Relaxed structures: I41/a NbO2(100) on P63/mmc MoSe2(0001)

1 cell of NbO2(100) on 8 of MoSe2(0001), with [001] along [1-100]; the film is strained by −3.2% and −4.2% in the plane and +2.6% along its normal. The learned potential PET-MAD placed the film on the substrate, for up to three pairs of terminations. DFT then relaxed up to 6 Å on each side of the interface, with the rest of the substrate held and the rest of the film rigid, and the same atoms of each slab alone.

The strained slab of I41/a NbO2(100) alone (64 Nb and 128 O atoms), relaxed in r2SCAN+rVV10:
192
Lattice="0 5.733 0 -13.2399 0 0 0 0 40.96" pbc="T T F"
O -3.581 1.358 6.638
O -10.206 1.755 6.638
O -3.568 4.363 6.69
O -10.2 4.487 6.691
Nb -10.086 0.33 7.72
Nb -3.466 2.788 7.716
O -12.102 0.149 7.935
O -8.141 0.125 7.912
O -5.622 0.142 7.928
O -8.286 2.946 7.948
O -12.241 2.962 7.942
O -5.483 2.958 7.92
O -1.519 2.978 7.918
O -1.662 0.161 7.954
Nb -10.303 3.212 8.078
Nb -3.683 5.639 8.078
Nb -6.884 4.309 8.379
Nb -0.263 4.527 8.39
Nb -0.263 1.461 8.529
Nb -6.883 1.643 8.517
O -3.569 1.547 9.364
O -10.2 1.565 9.365
O -3.573 4.329 9.447
O -10.17 4.513 9.448
O -6.862 4.44 10.223
O -0.251 4.388 10.227
O -6.872 1.537 10.325
O -0.263 1.569 10.341
Nb -10.186 1.431 11.402
Nb -3.553 1.679 11.399
O -4.866 0.133 11.544
O -2.263 0.103 11.536
O -11.479 3.002 11.528
O -8.879 2.983 11.535
O -11.701 0.179 11.586
O -8.664 0.208 11.584
O -5.087 2.887 11.598
O -2.049 2.938 11.611
Nb -3.582 4.269 11.743
Nb -10.17 4.572 11.748
Nb -6.981 3.124 11.865
Nb -0.136 3.125 11.878
Nb -6.761 5.705 11.869
Nb -0.363 5.713 11.87
O -6.896 1.531 13.246
O -0.246 1.558 13.246
O -6.869 4.401 13.373
O -0.25 4.436 13.371
O -3.556 1.541 13.554
O -10.185 1.574 13.551
O -10.17 4.436 13.677
O -3.591 4.412 13.682
Nb -10.286 0.285 15.087
Nb -3.438 0.265 15.085
Nb -10.066 2.839 15.087
Nb -3.681 2.82 15.087
Nb -6.901 1.421 15.213
Nb -0.236 1.721 15.218
O -11.983 3.096 15.244
O -1.757 3.078 15.238
O -8.372 0.022 15.253
O -12.177 0.108 15.259
O -5.373 0.078 15.255
O -1.547 0.115 15.251
O -8.179 3.041 15.263
O -5.569 3.008 15.263
Nb -0.254 4.317 15.518
Nb -6.857 4.551 15.521
O -10.181 4.428 16.55
O -3.563 4.42 16.541
O -3.538 1.533 16.711
O -10.191 1.586 16.714
O -0.246 1.524 17.231
O -6.905 1.571 17.237
O -6.885 4.417 17.399
O -0.258 4.407 17.395
Nb -3.573 4.287 18.418
Nb -10.175 4.524 18.423
O -8.687 0.049 18.72
O -4.869 0.089 18.681
O -2.257 0.075 18.682
Nb -10.215 1.392 18.725
Nb -3.553 1.687 18.727
O -11.498 3.017 18.692
O -8.891 2.991 18.706
O -5.068 3.054 18.69
O -2.064 3.073 18.697
O -11.691 5.73 18.702
Nb -6.756 0.283 18.855
Nb -0.366 0.264 18.854
Nb -6.997 2.838 18.857
Nb -0.149 2.82 18.855
O -6.866 4.425 20.267
O -0.276 4.398 20.267
O -0.249 1.535 20.394
O -6.87 1.569 20.391
O -10.176 4.407 20.574
O -3.565 4.44 20.572
O -10.211 1.546 20.702
O -3.55 1.57 20.698
Nb -10.058 3.131 22.106
Nb -3.666 3.152 22.107
Nb -10.301 5.686 22.107
Nb -3.446 5.706 22.107
Nb -0.281 4.287 22.234
Nb -6.856 4.588 22.238
O -12.189 0.142 22.283
O -8.376 0.212 22.258
O -5.364 0.23 22.265
O -1.559 0.174 22.283
O -11.993 2.945 22.275
O -1.752 2.889 22.274
O -8.167 2.982 22.271
O -5.557 2.975 22.279
Nb -6.874 1.45 22.538
Nb -0.237 1.685 22.541
O -10.183 1.554 23.562
O -3.561 1.561 23.57
O -10.158 4.4 23.731
O -3.571 4.452 23.734
O -6.866 4.391 24.252
O -0.285 4.437 24.258
O -6.878 1.54 24.415
O -0.265 1.55 24.42
Nb -10.193 1.42 25.438
Nb -3.555 1.658 25.443
O -2.271 0.124 25.726
O -11.688 0.187 25.71
O -8.684 0.206 25.718
O -4.878 0.15 25.713
O -8.877 2.942 25.702
O -5.071 2.864 25.723
O -2.067 2.915 25.74
O -11.489 2.955 25.701
Nb -3.595 4.259 25.745
Nb -10.173 4.553 25.748
Nb -6.986 3.131 25.874
Nb -0.136 3.15 25.875
Nb -6.768 5.686 25.875
Nb -0.377 5.705 25.877
O -6.896 1.531 27.287
O -0.246 1.558 27.287
O -6.869 4.401 27.414
O -0.25 4.436 27.411
O -3.556 1.541 27.595
O -10.185 1.574 27.592
O -10.17 4.436 27.718
O -3.591 4.412 27.723
Nb -10.307 0.273 29.086
Nb -3.453 0.252 29.073
Nb -3.69 2.838 29.087
Nb -10.07 2.855 29.072
Nb -6.863 1.426 29.244
O -8.394 0.093 29.323
Nb -0.24 1.687 29.254
O -1.774 3.019 29.303
O -1.555 0.123 29.38
O -8.173 2.989 29.392
O -12.187 0.111 29.548
O -5.347 0.069 29.487
O -5.572 2.996 29.549
O -11.963 3.053 29.466
Nb -0.269 4.275 29.514
Nb -6.889 4.569 29.519
O -10.088 4.428 30.597
O -3.468 4.408 30.597
O -3.473 1.544 30.698
O -10.102 1.57 30.697
O -7.052 1.525 31.543
O -0.427 1.588 31.532
O -7.088 4.444 31.538
O -0.469 4.406 31.533
Nb -10.231 4.441 32.407
Nb -3.613 4.42 32.408
Nb -10.253 1.561 32.535
Nb -3.633 1.564 32.535
O -11.623 0.096 32.847
O -4.991 0.088 32.872
O -11.609 3.036 32.871
O -5.002 3.027 32.851
Nb -0.412 0.146 32.964
Nb -7.032 2.96 32.958
Nb -7.011 0.115 33.096
Nb -0.393 2.992 33.079
O -2.41 0.101 33.248
O -9.029 3.022 33.245
O -9.03 0.109 33.273
O -2.41 3.016 33.269
O -0.243 1.542 34.27
O -6.863 1.573 34.275
O -6.878 4.386 34.259
O -0.255 4.456 34.252

The interface (32 Mo, 64 Nb, 128 O and 64 Se atoms), relaxed in r2SCAN+rVV10:
288
Lattice="0 5.733 0 -13.2399 0 0 0 0 67.2" pbc="T T F"
Se -11.58 0.955 6.986
Se -8.27 0.955 6.986
Se -4.96 0.955 6.986
Se -1.65 0.955 6.986
Se -13.235 3.822 6.986
Se -9.925 3.822 6.986
Se -6.615 3.822 6.986
Se -3.305 3.822 6.986
Mo -13.237 1.91 8.641
Mo -9.927 1.91 8.641
Mo -6.617 1.91 8.641
Mo -3.307 1.91 8.641
Mo -11.582 4.777 8.641
Mo -8.272 4.777 8.641
Mo -4.962 4.777 8.641
Mo -1.652 4.777 8.641
Se -11.582 0.954 10.29
Se -8.272 0.954 10.29
Se -4.962 0.954 10.29
Se -1.653 0.954 10.29
Se -13.237 3.821 10.29
Se -9.928 3.821 10.29
Se -6.617 3.821 10.29
Se -3.307 3.821 10.29
Se -9.93 1.911 13.574
Se -6.62 1.911 13.574
Se -3.31 1.911 13.574
Se 0 1.911 13.574
Se -11.585 4.777 13.574
Se -8.275 4.777 13.574
Se -4.965 4.777 13.574
Se -1.655 4.777 13.574
Mo -11.585 0.956 15.234
Mo -8.275 0.956 15.234
Mo -4.965 0.956 15.234
Mo -1.655 0.956 15.234
Mo -9.93 3.822 15.234
Mo -6.62 3.822 15.234
Mo -3.31 3.822 15.234
Mo 0 3.822 15.234
Se -9.93 1.911 16.893
Se -6.62 1.911 16.893
Se -3.31 1.911 16.893
Se 0 1.911 16.893
Se -11.585 4.777 16.893
Se -8.275 4.777 16.893
Se -4.965 4.777 16.893
Se -1.655 4.777 16.893
Se -11.585 0.956 20.137
Se -8.275 0.956 20.137
Se -4.965 0.956 20.137
Se -1.655 0.956 20.137
Se -9.93 3.822 20.137
Se -6.62 3.822 20.137
Se -3.31 3.822 20.137
Se 0 3.822 20.137
Mo -9.93 1.911 21.797
Mo -6.62 1.911 21.797
Mo -3.31 1.911 21.797
Mo 0 1.911 21.797
Mo -11.585 4.777 21.797
Mo -8.275 4.777 21.797
Mo -4.965 4.777 21.797
Mo -1.655 4.777 21.797
Se -11.585 0.956 23.456
Se -8.275 0.956 23.456
Se -4.965 0.956 23.456
Se -1.655 0.956 23.456
Se -9.93 3.822 23.456
Se -6.62 3.822 23.456
Se -3.31 3.822 23.456
Se 0 3.822 23.456
Se -13.235 1.904 26.681
Se -9.922 1.904 26.679
Se -6.613 1.903 26.683
Se -3.304 1.902 26.679
Se -11.585 4.769 26.678
Se -8.271 4.768 26.682
Se -4.964 4.767 26.685
Se -1.653 4.766 26.683
Mo -11.58 0.946 28.333
Mo -8.265 0.944 28.336
Mo -4.958 0.95 28.338
Mo -1.649 0.945 28.335
Mo -13.237 3.813 28.338
Mo -9.929 3.818 28.337
Mo -6.623 3.811 28.341
Mo -3.307 3.81 28.34
Se -13.233 1.9 30
Se -9.917 1.903 29.97
Se -6.614 1.899 30.006
Se -3.296 1.898 29.98
Se -11.588 4.775 29.985
Se -8.277 4.769 30.005
Se -4.97 4.771 29.98
Se -1.652 4.768 30.003
O -3.985 3.246 32.608
O -10.598 3.467 32.597
O -10.624 0.444 32.724
O -3.992 0.539 32.725
Nb -10.741 2.06 33.674
Nb -4.123 4.667 33.675
O -12.702 1.939 33.785
O -8.683 1.953 33.788
O -12.532 4.745 33.838
O -6.087 4.768 33.779
O -2.068 4.754 33.81
O -1.963 1.947 33.867
O -5.91 1.956 33.851
O -8.587 4.758 33.884
Nb -0.693 0.375 34.245
Nb -7.316 0.598 34.248
Nb -3.891 1.823 34.195
Nb -10.515 4.902 34.187
Nb -7.313 3.255 34.438
Nb -0.693 3.451 34.438
O -10.644 3.293 35.235
O -4.021 3.42 35.243
O -4.008 0.449 35.449
O -10.626 0.524 35.457
O -7.304 0.455 36.083
O -0.685 0.518 36.079
O -0.699 3.337 36.254
O -7.318 3.37 36.254
O -5.359 1.991 37.429
O -2.652 1.98 37.446
O -11.979 4.715 37.437
O -9.269 4.721 37.442
O -11.933 1.964 37.621
O -9.32 1.961 37.603
O -5.317 4.735 37.624
O -2.701 4.744 37.614
Nb -0.673 1.747 37.739
Nb -7.338 1.753 37.732
Nb -7.294 4.96 37.743
Nb -0.719 4.955 37.73
Nb -10.629 0.399 37.845
Nb -4.017 0.57 37.848
Nb -4.008 3.293 38.141
Nb -10.625 3.408 38.141
O -0.697 3.35 39.147
O -7.315 3.358 39.156
O -7.324 0.516 39.319
O -0.672 0.463 39.316
O -10.62 0.454 39.837
O -4.039 0.5 39.843
O -10.632 3.337 40
O -4.019 3.347 40.005
Nb -0.707 3.216 41.024
Nb -7.309 3.454 41.029
Nb -7.349 0.322 41.33
Nb -0.687 0.617 41.333
O -8.632 1.947 41.298
O -6.025 1.921 41.311
O -12.438 2.002 41.303
O -2.202 1.983 41.295
O -12.631 4.738 41.288
O -8.825 4.66 41.308
O -5.82 4.712 41.325
O -2.003 4.752 41.286
Nb -10.522 1.75 41.461
Nb -4.131 1.768 41.462
Nb -10.74 4.927 41.46
Nb -3.89 4.946 41.461
O -10.649 3.328 42.872
O -4 3.354 42.872
O -10.622 0.465 42.999
O -4.004 0.499 42.997
O -7.31 3.337 43.18
O -0.699 3.37 43.177
O -7.345 0.476 43.308
O -0.684 0.499 43.303
Nb -7.192 2.061 44.712
Nb -0.8 2.082 44.713
Nb -7.435 4.616 44.713
Nb -0.58 4.635 44.713
Nb -10.655 3.217 44.839
Nb -3.99 3.517 44.844
O -12.126 1.818 44.879
O -9.127 1.875 44.88
O -5.301 1.911 44.877
O -2.691 1.905 44.885
O -11.933 4.837 44.889
O -9.323 4.805 44.889
O -5.51 4.875 44.864
O -2.497 4.893 44.87
Nb -4.008 0.38 45.144
Nb -10.611 0.615 45.147
O -7.317 0.483 46.167
O -0.695 0.491 46.176
O -7.292 3.33 46.337
O -0.705 3.382 46.34
O -4 3.32 46.858
O -10.659 3.367 46.863
O -10.638 0.48 47.026
O -4.012 0.47 47.021
Nb -7.327 0.35 48.044
Nb -0.689 0.587 48.049
O -12.44 1.845 48.346
O -2.205 1.794 48.328
O -8.623 1.885 48.307
O -6.011 1.872 48.308
O -12.644 4.787 48.332
O -8.822 4.85 48.316
O -2.012 4.813 48.318
O -5.818 4.869 48.323
Nb -0.729 3.189 48.351
Nb -7.307 3.483 48.353
Nb -10.51 2.079 48.481
Nb -4.12 2.061 48.48
Nb -10.751 4.635 48.483
Nb -3.902 4.616 48.481
O -10.62 0.488 49.893
O -4.03 0.461 49.892
O -4.003 3.331 50.02
O -10.624 3.365 50.017
O -7.319 0.504 50.198
O -0.69 0.47 50.2
O -0.725 3.342 50.328
O -7.304 3.366 50.324
Nb -0.815 1.75 51.733
Nb -7.2 1.769 51.733
Nb -7.42 4.948 51.733
Nb -0.572 4.928 51.732
Nb -4.035 0.35 51.86
Nb -10.61 0.651 51.864
O -2.703 1.938 51.909
O -12.13 2.008 51.884
O -9.117 2.026 51.891
O -5.313 1.971 51.909
O -5.506 4.685 51.9
O -2.507 4.741 51.901
O -11.921 4.778 51.897
O -9.311 4.771 51.906
Nb -10.628 3.247 52.164
Nb -3.991 3.481 52.167
O -0.697 3.35 53.188
O -7.315 3.358 53.196
O -7.324 0.516 53.36
O -0.672 0.463 53.357
O -10.62 0.454 53.878
O -4.039 0.5 53.884
O -10.632 3.337 54.041
O -4.019 3.347 54.046
Nb -0.701 3.267 55.068
Nb -7.314 3.432 55.067
Nb -7.329 0.353 55.335
Nb -0.695 0.622 55.332
Nb -10.559 1.75 55.414
Nb -4.118 1.759 55.423
O -2.165 2.019 55.434
Nb -10.728 4.932 55.42
Nb -3.943 4.942 55.417
O -8.614 1.966 55.488
O -8.775 4.666 55.464
O -1.997 4.749 55.474
O -12.498 2.043 55.641
O -12.673 4.736 55.639
O -6.062 1.96 55.658
O -5.893 4.672 55.671
O -10.53 3.342 56.853
O -3.912 3.345 56.853
O -10.525 0.473 57.003
O -3.901 0.491 57.006
O -7.494 0.433 57.641
O -0.859 0.541 57.624
O -0.919 3.297 57.738
O -7.548 3.411 57.794
Nb -10.659 3.351 58.672
Nb -4.049 3.362 58.672
Nb -10.689 0.488 58.854
Nb -4.075 0.479 58.856
Nb -7.455 1.837 58.928
Nb -0.838 4.832 58.911
O -5.45 1.964 59.07
O -12.07 4.74 59.052
O -12.029 1.964 59.174
O -5.418 4.742 59.191
Nb -0.83 1.983 59.326
Nb -7.455 4.683 59.383
O -9.416 1.946 59.458
O -2.858 1.953 59.537
O -2.796 4.753 59.454
O -9.482 4.754 59.569
O -0.699 0.436 60.348
O -7.316 0.53 60.374
O -0.702 3.435 60.394
O -7.324 3.25 60.451

The strained slab of I41/a NbO2(100) alone (64 Nb and 128 O atoms), relaxed in r2SCAN+rVV10:
192
Lattice="0 5.733 0 -13.2399 0 0 0 0 40.96" pbc="T T F"
O -10.693 3.46 6.346
O -4.074 3.218 6.39
O -10.712 0.425 6.544
O -4.095 0.512 6.559
Nb -10.828 2.083 7.433
Nb -4.21 4.606 7.472
O -12.8 1.917 7.616
O -6.182 4.753 7.638
O -8.783 1.935 7.662
O -6.027 1.94 7.684
O -12.643 4.727 7.67
O -2.16 4.736 7.674
O -2.069 1.925 7.758
O -8.691 4.743 7.753
Nb -4.01 1.765 8.035
Nb -10.632 4.921 8.026
Nb -0.787 0.363 8.131
Nb -7.415 0.574 8.135
Nb -7.411 3.242 8.314
Nb -0.784 3.426 8.31
O -10.757 3.269 9.012
O -4.135 3.397 9.046
O -4.101 0.447 9.325
O -10.722 0.477 9.335
O -7.384 0.436 9.966
O -0.76 0.497 9.962
O -7.382 3.346 10.13
O -0.76 3.322 10.126
O -5.442 1.957 11.328
O -2.734 1.983 11.3
O -12.061 4.703 11.332
O -9.352 4.679 11.297
O -12.012 1.937 11.509
O -9.402 1.948 11.474
O -5.397 4.725 11.515
O -2.782 4.714 11.49
Nb -7.42 1.729 11.616
Nb -0.756 1.731 11.619
Nb -7.379 4.936 11.623
Nb -0.797 4.939 11.614
Nb -10.691 0.372 11.717
Nb -4.075 0.556 11.721
Nb -4.09 3.274 12.025
Nb -10.706 3.386 12.026
O -7.384 3.338 13.037
O -0.766 3.33 13.028
O -0.741 0.444 13.198
O -7.394 0.496 13.201
O -10.689 0.434 13.719
O -4.108 0.481 13.725
O -10.701 3.317 13.882
O -4.088 3.327 13.887
Nb -0.776 3.197 14.905
Nb -7.378 3.434 14.91
Nb -7.418 0.303 15.212
Nb -0.756 0.597 15.214
O -8.701 1.927 15.179
O -6.094 1.901 15.193
O -12.507 1.983 15.184
O -2.271 1.964 15.177
O -8.894 4.641 15.189
O -12.7 4.718 15.169
O -5.89 4.692 15.207
O -2.072 4.732 15.168
Nb -10.591 1.73 15.342
Nb -4.2 1.748 15.344
Nb -10.809 4.908 15.341
Nb -3.959 4.926 15.342
O -10.719 3.308 16.754
O -4.069 3.335 16.754
O -10.692 0.445 16.881
O -4.073 0.479 16.878
O -7.379 3.317 17.062
O -0.768 3.35 17.059
O -7.414 0.456 17.189
O -0.753 0.48 17.185
Nb -7.261 2.042 18.593
Nb -0.869 2.062 18.595
Nb -7.504 4.597 18.595
Nb -0.65 4.616 18.595
Nb -10.724 3.197 18.721
Nb -4.059 3.498 18.725
O -5.579 4.855 18.745
O -12.195 1.799 18.761
O -9.196 1.855 18.762
O -5.37 1.892 18.758
O -2.76 1.885 18.767
O -12.002 4.818 18.77
O -9.392 4.785 18.77
O -2.567 4.873 18.752
Nb -4.077 0.36 19.025
Nb -10.68 0.595 19.029
O -7.386 0.464 20.049
O -0.764 0.472 20.058
O -7.361 3.31 20.218
O -0.774 3.363 20.221
O -10.728 3.347 20.745
O -4.069 3.301 20.739
O -10.708 0.461 20.907
O -4.081 0.45 20.902
Nb -7.396 0.33 21.926
Nb -0.758 0.568 21.931
O -12.51 1.825 22.227
O -2.274 1.774 22.21
O -8.692 1.866 22.188
O -6.08 1.852 22.19
Nb -0.798 3.169 22.232
Nb -7.376 3.464 22.235
O -12.714 4.768 22.213
O -8.891 4.83 22.197
O -5.887 4.849 22.205
O -2.082 4.793 22.2
Nb -4.189 2.041 22.362
Nb -10.579 2.06 22.363
Nb -10.82 4.615 22.364
Nb -3.972 4.597 22.363
O -4.099 0.442 23.774
O -10.689 0.468 23.774
O -10.693 3.346 23.899
O -4.072 3.311 23.901
O -7.388 0.484 24.079
O -0.759 0.451 24.082
O -7.373 3.346 24.205
O -0.794 3.323 24.21
Nb -7.269 1.749 25.615
Nb -0.884 1.73 25.615
Nb -7.489 4.928 25.615
Nb -0.641 4.908 25.613
Nb -4.104 0.331 25.741
Nb -10.679 0.631 25.746
O -2.772 1.919 25.791
O -12.199 1.988 25.766
O -9.187 2.006 25.772
O -5.382 1.951 25.791
O -5.575 4.665 25.781
O -2.576 4.722 25.782
O -11.99 4.758 25.779
O -9.38 4.752 25.787
Nb -10.697 3.227 26.046
Nb -4.06 3.462 26.049
O -7.384 3.338 27.078
O -0.766 3.33 27.069
O -0.741 0.444 27.239
O -7.394 0.496 27.242
O -10.689 0.434 27.759
O -4.108 0.481 27.765
O -10.701 3.317 27.922
O -4.088 3.327 27.928
Nb -0.77 3.247 28.95
Nb -7.383 3.412 28.949
Nb -7.398 0.334 29.217
Nb -0.764 0.602 29.214
Nb -10.629 1.731 29.295
Nb -4.187 1.739 29.305
O -2.234 2 29.316
O -8.844 4.646 29.346
Nb -10.798 4.912 29.302
Nb -4.012 4.922 29.299
O -8.684 1.946 29.369
O -2.067 4.729 29.356
O -6.131 1.941 29.54
O -12.567 2.023 29.523
O -12.742 4.716 29.521
O -5.962 4.653 29.552
O -10.599 3.323 30.735
O -3.981 3.326 30.734
O -10.594 0.454 30.885
O -3.97 0.471 30.888
O -7.563 0.414 31.522
O -0.928 0.522 31.506
O -0.988 3.278 31.619
O -7.617 3.391 31.676
Nb -10.728 3.331 32.553
Nb -4.119 3.343 32.553
Nb -10.758 0.468 32.736
Nb -4.144 0.459 32.737
Nb -7.524 1.817 32.81
Nb -0.907 4.812 32.792
O -12.139 4.721 32.934
O -5.519 1.944 32.952
O -12.099 1.945 33.055
O -5.488 4.722 33.073
Nb -0.9 1.963 33.207
O -9.485 1.927 33.34
Nb -7.525 4.663 33.265
O -2.866 4.733 33.335
O -2.927 1.934 33.418
O -9.551 4.735 33.45
O -0.768 0.416 34.229
O -7.385 0.51 34.256
O -7.393 3.23 34.333
O -0.771 3.416 34.276
